Relaxed structures from a DFT study of randomly placed Ti atoms on Al sites in Al3Ti (I4/mmm); D022 structure, 12.0 per 100 lattice sites, or 16% of the Al sites

They can include metastable forms, forms that only their symmetry keeps from distorting, and reference structures, such as a clean host or a free molecule. Many lattices were held, and may come from another functional. Learned potentials proposed many of the starting structures, and made any amorphous part.

A periodic cell (121 Al and 71 Ti atoms), relaxed in PBEsol with the lattice free:
192
Lattice="-7.7472 7.7488 -8.4223 3.8722 11.6371 8.436 11.6285 3.8717 -8.4315" pbc="T T T"
Al 1.986 11.624 -14.725
Al 3.898 13.527 -14.722
Ti 1.898 9.665 -12.662
Ti 5.833 9.652 -12.632
Al 0.019 11.624 -12.645
Al 3.884 11.566 -12.589
Ti 5.848 13.441 -12.572
Ti 1.966 13.519 -12.599
Al 3.913 15.478 -12.545
Ti 1.889 7.766 -10.529
Al 5.788 7.792 -10.474
Al 7.792 9.607 -10.534
Al -0.023 9.707 -10.532
Al 3.816 9.664 -10.532
Ti 5.812 11.497 -10.475
Al -1.913 11.615 -10.518
Al 1.908 11.613 -10.508
Al 3.891 13.52 -10.485
Al 7.739 13.54 -10.507
Al 0.006 13.556 -10.503
Al 1.967 15.496 -10.503
Al 5.854 15.505 -10.511
Ti 3.952 17.487 -10.499
Al 9.755 5.817 -8.478
Ti -0.015 7.752 -8.466
Ti 5.806 5.783 -8.409
Ti -3.867 7.757 -8.438
Ti 3.775 7.752 -8.45
Ti 7.821 7.76 -8.366
Al 9.75 9.646 -8.372
Al -5.781 9.674 -8.382
Al -1.943 9.693 -8.392
Al 1.883 9.675 -8.434
Ti 7.734 11.487 -8.376
Ti 3.821 11.573 -8.413
Al -1.936 13.547 -8.403
Ti 5.86 13.505 -8.398
Ti 9.684 13.541 -8.399
Al 1.953 13.57 -8.386
Ti 0.012 15.473 -8.375
Ti 3.919 15.553 -8.39
Ti 7.803 15.599 -8.433
Al 5.846 17.455 -8.405
Ti 7.786 19.421 -8.434
Al 5.798 9.651 -8.325
Ti -3.849 11.595 -8.328
Ti 0.003 11.651 -8.34
Al 5.825 3.884 -6.371
Ti 7.8 13.495 -6.355
Al -3.861 5.838 -6.315
Al -0.033 5.813 -6.337
Al 3.848 5.814 -6.343
Al 7.811 5.816 -6.332
Al -5.822 7.714 -6.323
Al -1.916 7.706 -6.337
Al 1.917 7.704 -6.318
Al 5.817 7.724 -6.328
Al 9.752 7.72 -6.282
Ti -3.865 9.601 -6.271
Al -0.008 9.645 -6.282
Al 3.845 9.632 -6.333
Ti 7.794 9.69 -6.253
Al 11.676 9.658 -6.312
Al -1.954 11.614 -6.27
Al 1.951 11.621 -6.269
Al 5.78 11.591 -6.32
Al 9.765 11.597 -6.331
Al -0.019 13.597 -6.283
Al 3.896 13.584 -6.329
Ti 5.91 15.469 -6.289
Ti 9.638 15.509 -6.317
Al 1.924 15.554 -6.29
Al 3.903 17.469 -6.285
Al 7.776 17.5 -6.265
Al 5.835 19.375 -6.339
Al 9.726 19.386 -6.313
Al 7.765 21.313 -6.304
Al -5.804 11.579 -6.246
Al 3.884 3.872 -4.277
Ti 5.86 5.759 -4.253
Ti 5.836 9.651 -4.253
Ti -3.832 11.622 -4.289
Ti -0.055 11.65 -4.277
Ti 1.853 17.511 -4.254
Al -3.843 3.861 -4.198
Al 0.007 3.877 -4.213
Ti -1.924 5.792 -4.222
Ti 1.95 5.769 -4.226
Al -3.896 7.694 -4.164
Al 0.013 7.698 -4.171
Al 3.901 7.705 -4.186
Al 7.791 7.718 -4.222
Ti -1.97 9.588 -4.206
Ti 1.941 9.618 -4.184
Ti 9.732 9.693 -4.179
Ti 13.561 9.73 -4.168
Al 3.866 11.599 -4.197
Al 7.773 11.622 -4.207
Al 11.634 11.654 -4.188
Ti 1.95 13.588 -4.207
Ti 5.806 13.565 -4.237
Ti 9.675 13.593 -4.209
Ti -1.983 13.663 -4.179
Ti 3.872 15.532 -4.231
Al 7.758 15.523 -4.217
Al -0.013 15.571 -4.229
Al 11.602 15.558 -4.179
Ti 5.829 17.515 -4.177
Al 3.86 19.401 -4.219
Ti 9.712 17.473 -4.127
Al 7.733 19.408 -4.15
Al 1.901 11.611 -2.162
Ti 3.848 13.531 -2.15
Al 3.83 17.469 -2.152
Al 0.024 1.95 -2.098
Al 3.893 1.981 -2.131
Al -1.883 3.882 -2.073
Al 1.959 3.852 -2.074
Al 0.036 5.763 -2.104
Al 3.91 5.756 -2.116
Al -1.923 7.668 -2.076
Ti 1.993 7.719 -2.113
Al 5.814 7.714 -2.122
Al -0.005 9.676 -2.124
Ti 3.889 9.693 -2.127
Al 7.746 9.672 -2.096
Al -1.983 11.643 -2.148
Al 5.823 11.614 -2.127
Al 9.677 11.629 -2.072
Al 13.566 11.732 -2.108
Al -0.022 13.597 -2.123
Al 7.725 13.597 -2.059
Al 11.613 13.595 -2.105
Ti -3.925 13.692 -2.116
Al 1.914 15.537 -2.143
Al 5.769 15.517 -2.143
Ti 13.584 15.516 -2.139
Al -1.913 15.564 -2.112
Al -0.003 17.484 -2.104
Ti 11.651 17.474 -2.057
Al 1.915 19.445 -2.133
Al 9.679 15.548 -2.036
Al 7.708 17.45 -2.046
Al 1.911 9.688 -0.09
Ti 3.83 11.638 -0.065
Al 1.97 5.791 0
Ti 0.075 7.706 -0.044
Ti 3.839 7.743 -0.026
Al 5.795 9.676 -0.024
Al 9.69 9.71 0.008
Ti 7.714 11.625 0.008
Ti 11.647 11.626 -0.025
Ti -0.059 11.67 -0.006
Al -1.943 13.616 -0.011
Al 1.905 13.565 -0.044
Al 5.736 13.583 0.002
Ti 9.667 13.638 0.019
Al 13.59 13.595 -0.023
Ti 0.021 15.547 -0.003
Ti 3.835 15.471 -0.029
Ti 11.731 15.556 -0.043
Al 5.746 17.445 -0.016
Al -1.911 17.457 -0.011
Al 1.924 17.458 -0.025
Ti -3.857 19.369 -0.014
Ti 0.065 3.863 0.05
Ti 7.617 15.508 0.059
Al 9.669 11.649 2.038
Al 3.851 5.844 2.138
Al 1.92 7.814 2.131
Al 5.77 7.794 2.089
Al -0.013 9.717 2.06
Al 3.847 9.742 2.094
Ti 7.695 9.724 2.068
Al 1.907 11.659 2.075
Al 5.78 11.675 2.07
Al -0.022 13.565 2.103
Al 3.835 13.562 2.103
Al 7.718 13.598 2.075
Al 11.65 13.575 2.058
Al 1.911 15.493 2.107
Ti 5.75 15.51 2.113
Al 7.744 11.687 4.142
Ti 9.704 13.614 4.148
Al 3.864 7.821 4.216
Ti 5.839 9.748 4.169
Ti 1.929 9.765 4.186
Al 3.867 11.666 4.197
Ti 5.81 13.626 4.189
Ti 1.944 13.576 4.259
Al 3.911 9.712 6.289
Al 5.833 11.685 6.297

A periodic cell (121 Al and 71 Ti atoms), relaxed in PBEsol with the lattice free:
192
Lattice="13.6166 -1.9337 -4.2161 -1.9391 5.8135 -12.6348 5.8289 13.534 4.1959" pbc="T T T"
Ti 11.665 3.875 -16.834
Al 11.656 5.835 -14.766
Ti 7.769 5.863 -14.789
Al 9.722 3.916 -14.743
Al 13.619 7.754 -14.72
Al 7.82 3.904 -12.726
Ti 5.878 5.825 -12.663
Ti 13.677 13.516 -12.684
Al 15.564 15.483 -12.656
Al 11.657 3.894 -12.632
Ti 1.905 5.809 -12.574
Ti 13.508 5.832 -12.632
Ti 9.779 5.855 -12.649
Al 3.832 7.685 -12.583
Al 7.786 7.749 -12.579
Al 11.685 7.779 -12.621
Ti 5.764 9.633 -12.598
Ti 9.782 9.681 -12.569
Ti 13.593 9.712 -12.639
Al 11.674 11.645 -12.589
Al 13.593 3.876 -10.564
Al 13.628 7.764 -10.565
Al 5.797 11.635 -10.589
Al 3.887 13.561 -10.556
Al 13.651 15.47 -10.596
Ti 11.696 17.424 -10.621
Al 11.673 1.938 -10.501
Al 1.884 3.883 -10.492
Al 5.869 3.907 -10.529
Al 9.782 3.913 -10.514
Ti 3.883 5.749 -10.49
Al -0.043 5.828 -10.488
Al 7.827 5.779 -10.521
Al 11.679 5.823 -10.522
Al 1.938 7.721 -10.458
Ti 5.812 7.659 -10.539
Al 9.737 7.778 -10.478
Al 3.897 9.662 -10.499
Ti 7.744 9.698 -10.518
Al 11.7 9.682 -10.479
Al 1.952 11.631 -10.495
Ti 9.703 11.622 -10.463
Al 13.658 11.619 -10.54
Ti 7.765 13.514 -10.545
Al 11.7 13.562 -10.528
Al 15.573 13.556 -10.528
Al 9.717 15.462 -10.541
Al 17.471 15.495 -10.532
Al 5.876 1.958 -8.461
Ti 3.967 7.669 -8.481
Al 5.823 9.652 -8.463
Ti 7.741 11.627 -8.472
Al 5.813 13.598 -8.456
Ti 7.746 15.541 -8.459
Ti 11.757 15.537 -8.478
Al 9.764 17.456 -8.51
Al 9.735 1.935 -8.415
Ti -0.072 3.862 -8.407
Ti 3.876 3.857 -8.437
Ti 7.847 3.89 -8.401
Ti 11.728 3.888 -8.404
Al 5.831 5.745 -8.447
Ti 1.904 5.833 -8.409
Al 9.783 5.809 -8.412
Al 13.653 5.79 -8.417
Ti 7.732 7.696 -8.398
Ti 11.753 7.695 -8.431
Ti 1.949 9.648 -8.413
Al 13.653 9.632 -8.441
Ti 9.788 9.711 -8.371
Ti 11.812 11.644 -8.438
Ti 15.551 11.588 -8.419
Ti 3.895 11.685 -8.407
Al 1.964 13.544 -8.397
Al 17.485 13.529 -8.42
Ti 9.732 13.557 -8.351
Al 13.665 13.608 -8.403
Ti 3.855 15.492 -8.416
Ti 15.576 15.503 -8.416
Al 5.789 17.422 -8.429
Al 1.922 7.731 -6.376
Ti 7.754 9.636 -6.355
Al 11.721 9.642 -6.356
Al 3.919 9.672 -6.37
Al 1.974 11.617 -6.362
Al 9.776 11.613 -6.374
Al 11.737 13.613 -6.372
Al 9.735 15.552 -6.368
Ti 13.67 15.606 -6.351
Ti 9.707 0.055 -6.316
Al 3.86 1.931 -6.347
Al 11.708 1.939 -6.304
Al 7.771 1.96 -6.288
Al 5.808 3.831 -6.328
Al 9.748 3.829 -6.302
Al 1.914 3.86 -6.332
Ti 13.636 3.866 -6.314
Al 3.886 5.782 -6.343
Al 7.776 5.761 -6.286
Al 11.692 5.792 -6.311
Al 5.822 7.676 -6.285
Al 9.749 7.698 -6.317
Al 13.651 7.708 -6.339
Al 15.573 9.634 -6.316
Al 5.831 11.618 -6.331
Al 13.647 11.587 -6.289
Ti 17.502 11.61 -6.331
Ti 3.917 13.559 -6.311
Al 7.768 13.583 -6.338
Al 15.547 13.569 -6.295
Al 5.806 15.509 -6.324
Ti 1.941 5.827 -4.26
Ti 7.754 7.708 -4.257
Ti 1.967 9.643 -4.287
Ti 5.811 9.67 -4.256
Ti 9.754 9.692 -4.312
Al 7.79 11.567 -4.282
Ti 9.719 13.567 -4.286
Al 7.756 -0.011 -4.237
Al 11.686 0.042 -4.231
Ti 1.931 1.924 -4.197
Ti 5.747 1.936 -4.221
Ti 9.727 1.989 -4.189
Ti 13.66 1.962 -4.203
Al 3.832 3.841 -4.182
Al 0.021 3.892 -4.181
Al 7.732 3.869 -4.198
Al 11.725 3.866 -4.225
Al 15.56 3.891 -4.226
Ti 5.763 5.736 -4.209
Ti 9.741 5.717 -4.183
Ti 13.619 5.813 -4.214
Al 3.888 7.72 -4.247
Al 11.641 7.695 -4.226
Al 15.579 7.715 -4.241
Ti 13.567 9.58 -4.22
Al 3.89 11.612 -4.247
Al 11.682 11.632 -4.213
Ti 15.576 11.591 -4.235
Ti 17.525 13.514 -4.223
Ti 5.867 13.552 -4.226
Ti 13.604 13.614 -4.215
Al 7.758 15.506 -4.225
Al 5.81 7.723 -2.154
Al 9.691 7.716 -2.155
Al 3.88 9.653 -2.151
Al 7.787 9.682 -2.165
Al 5.847 11.599 -2.153
Al 9.71 11.626 -2.156
Al 5.825 -0.006 -2.122
Al 0.026 1.927 -2.083
Ti 3.879 1.885 -2.09
Al 7.718 1.915 -2.12
Al 11.689 1.955 -2.11
Al 5.78 3.845 -2.091
Al 9.713 3.821 -2.093
Al 1.957 3.859 -2.096
Al 13.633 3.884 -2.084
Al 3.854 5.803 -2.109
Al 7.73 5.773 -2.127
Al 11.67 5.771 -2.109
Al 15.579 5.79 -2.121
Al 1.958 7.732 -2.125
Al 13.63 7.695 -2.104
Al 11.646 9.674 -2.126
Al 15.56 9.664 -2.146
Al 13.605 11.613 -2.138
Al 17.506 11.613 -2.14
Al 7.785 13.525 -2.126
Ti 11.67 13.584 -2.138
Al 5.842 15.469 -2.114
Ti 9.68 5.763 -0.084
Ti 7.738 7.771 -0.06
Ti 11.646 11.635 -0.055
Al 1.95 1.929 0.002
Ti 3.872 3.868 0.032
Al 5.814 5.798 0.008
Ti 3.923 7.731 -0.02
Ti 11.61 7.709 0.009
Al 9.702 9.647 0
Ti 13.613 9.628 -0.031
Al 5.833 9.673 -0.035
Ti 3.916 11.577 -0.034
Ti 7.774 11.578 -0.032
Ti 15.563 11.628 -0.034
Al 5.832 13.503 -0.05
Al 9.705 13.559 -0.046
Al 3.892 9.652 2.079
Al 7.759 9.667 2.09
Al 5.836 11.609 2.089
Al 9.692 11.627 2.079
Al 7.747 13.532 2.103

A periodic cell (121 Al and 71 Ti atoms), relaxed in PBEsol with the lattice free:
192
Lattice="-1.9407 -13.5951 -4.1809 13.595 -1.9415 -4.1872 5.8303 -5.8396 12.5798" pbc="T T T"
Ti 11.67 -15.539 -8.327
Al 7.782 -13.617 -6.324
Al 9.728 -11.656 -6.286
Al 11.64 -9.675 -6.255
Ti 9.764 -15.561 -6.249
Ti 11.643 -13.612 -6.237
Ti 11.637 -7.689 -4.253
Al 7.779 -15.572 -4.215
Ti 9.714 -13.669 -4.23
Ti 5.893 -13.621 -4.19
Ti 13.53 -13.573 -4.199
Ti 3.868 -11.728 -4.176
Al 11.624 -11.655 -4.166
Al 7.759 -11.646 -4.229
Ti 5.851 -9.7 -4.204
Ti 9.695 -9.686 -4.174
Al 7.769 -7.716 -4.225
Ti 9.637 -5.707 -4.239
Al 11.661 -3.867 -4.195
Ti 1.834 -13.621 -4.146
Ti 13.556 -9.66 -4.091
Ti 11.708 -15.607 -4.033
Ti 5.896 -11.657 -2.155
Al 11.675 -17.55 -2.071
Al 5.827 -15.558 -2.111
Al 9.722 -15.581 -2.073
Al 13.62 -15.581 -2.093
Al 7.793 -13.658 -2.108
Al 3.884 -13.604 -2.122
Al 11.635 -13.604 -2.076
Al 1.961 -11.662 -2.052
Al 9.662 -11.693 -2.076
Al 13.547 -11.621 -2.088
Ti 3.963 -9.712 -2.057
Ti 7.764 -9.687 -2.108
Ti 11.548 -9.702 -2.092
Ti 13.505 -7.76 -2.061
Al 5.842 -7.721 -2.087
Al 9.677 -7.723 -2.146
Al 3.885 -5.817 -2.096
Al 7.748 -5.812 -2.109
Al 11.597 -5.795 -2.14
Al 5.805 -3.887 -2.058
Al 9.688 -3.869 -2.099
Al 7.751 -1.954 -2.095
Al -0.021 -13.622 -1.988
Al -0.016 -9.68 -2.033
Al 1.96 -7.747 -2.02
Al 13.613 -3.904 -2.038
Ti 15.496 -11.713 -0.052
Ti 3.963 -11.649 -0.097
Al 13.634 -17.512 0.018
Ti 3.881 -15.583 -0.049
Ti 7.774 -15.571 0.021
Ti 11.715 -15.578 -0.039
Al 9.719 -13.651 0.04
Al 5.86 -13.609 -0.034
Al 13.594 -13.624 -0.008
Ti 7.786 -11.713 0.038
Ti 11.66 -11.71 0.023
Al 9.687 -9.753 0.011
Ti 1.963 -9.749 0.029
Al 5.875 -9.718 -0.036
Al 13.549 -9.712 -0.027
Ti 11.603 -7.776 0.005
Ti 15.535 -7.77 0.006
Al 5.834 -5.805 0.005
Al 9.683 -5.81 -0.018
Al 13.589 -5.815 0.004
Ti 0.039 -3.873 0.017
Ti 3.835 -3.931 0.013
Ti 7.783 -3.914 0.001
Ti 11.6 -3.89 -0.015
Al 1.938 -1.966 0.044
Ti 5.798 -1.925 0.004
Al 9.726 -17.479 0.071
Ti 1.923 -13.581 0.09
Ti 3.929 -7.742 0.06
Ti 7.772 -7.742 0.056
Al 1.92 -5.844 0.088
Al 3.93 -13.614 2.044
Al 15.533 -9.703 2.022
Al 5.825 -3.887 2.048
Al 13.645 -19.444 2.146
Al 11.664 -17.475 2.127
Al 15.553 -17.488 2.117
Ti 7.771 -17.398 2.142
Al 1.983 -15.587 2.088
Al 5.788 -15.564 2.13
Al 9.758 -15.559 2.112
Al 13.619 -15.554 2.083
Ti 7.759 -13.702 2.112
Al 11.668 -13.639 2.116
Al 15.538 -13.611 2.079
Al 5.85 -11.676 2.084
Al 9.704 -11.699 2.123
Al 13.606 -11.66 2.105
Al 1.956 -11.649 2.064
Al 7.77 -9.751 2.147
Al 3.913 -9.737 2.111
Al 11.668 -9.722 2.139
Al 1.921 -7.755 2.139
Al 5.844 -7.786 2.142
Al 9.726 -7.773 2.137
Ti 13.575 -7.728 2.063
Al 15.575 -5.852 2.109
Al 3.892 -5.834 2.124
Al 7.775 -5.802 2.126
Al 11.634 -5.795 2.11
Al 1.933 -3.907 2.119
Al 9.714 -3.88 2.089
Al 3.883 -1.946 2.097
Ti 1.948 -13.597 4.11
Al 15.54 -11.618 4.145
Al 15.561 -7.759 4.138
Ti 11.657 -19.454 4.158
Ti 5.839 -17.518 4.218
Ti 9.669 -17.491 4.234
Ti 13.592 -17.438 4.214
Al 7.747 -15.565 4.244
Al 3.881 -15.537 4.225
Al 15.558 -15.539 4.212
Ti 5.825 -13.592 4.224
Ti 9.675 -13.647 4.186
Ti 13.63 -13.636 4.226
Al 3.883 -11.683 4.229
Al 7.761 -11.72 4.191
Ti 11.654 -11.662 4.225
Ti 5.84 -9.82 4.239
Ti 9.711 -9.7 4.211
Ti 13.629 -9.628 4.16
Ti 3.968 -7.785 4.196
Ti 7.727 -7.774 4.166
Al 11.68 -7.751 4.2
Ti 9.739 -5.781 4.231
Ti 13.612 -5.838 4.221
Ti 5.839 -5.733 4.172
Al 3.904 -3.901 4.171
Al 7.788 -3.886 4.217
Ti 2.019 -2.029 4.205
Al 15.563 -19.44 4.27
Al 11.667 -15.545 4.261
Al 13.6 -11.616 6.243
Al 3.888 -9.731 6.244
Al 5.855 -7.764 6.244
Al 9.69 -19.453 6.316
Al 3.884 -17.485 6.287
Al 11.671 -17.506 6.277
Al 9.673 -15.555 6.335
Ti 13.663 -15.554 6.285
Al 5.841 -15.54 6.342
Ti 3.879 -13.6 6.331
Al 11.672 -13.6 6.27
Al 15.531 -13.54 6.297
Ti 5.812 -11.729 6.325
Al 9.691 -11.661 6.271
Al 17.493 -11.618 6.273
Al 7.754 -9.736 6.266
Al 11.647 -9.677 6.255
Al 15.566 -9.669 6.262
Al 9.691 -7.772 6.27
Al 13.59 -7.762 6.324
Al 17.506 -7.762 6.276
Al 3.902 -5.831 6.258
Al 7.796 -5.807 6.26
Al 11.628 -5.822 6.335
Al 5.846 -3.894 6.29
Al 7.733 -17.505 6.368
Al 7.779 -13.608 6.359
Ti 11.652 -11.589 8.333
Al 5.846 -9.707 8.328
Ti 3.916 -7.772 8.337
Ti 3.921 -15.533 8.41
Al 5.837 -13.583 8.417
Al 9.73 -13.586 8.433
Ti 3.901 -11.625 8.375
Ti 7.774 -11.648 8.398
Al 9.681 -9.708 8.376
Al 13.566 -9.673 8.378
Ti 7.761 -7.759 8.381
Ti 11.586 -7.818 8.431
Ti 15.577 -7.808 8.405
Al 5.832 -5.839 8.371
Al 9.702 -5.834 8.352
Ti 3.911 -3.902 8.372
Al 5.825 -17.481 8.462
Ti 7.796 -15.529 8.512
Al 5.852 -11.65 10.512
Al 7.757 -9.721 10.487
Al 5.831 -7.773 10.478
Al 9.67 -7.791 10.523
Al 7.758 -5.844 10.503
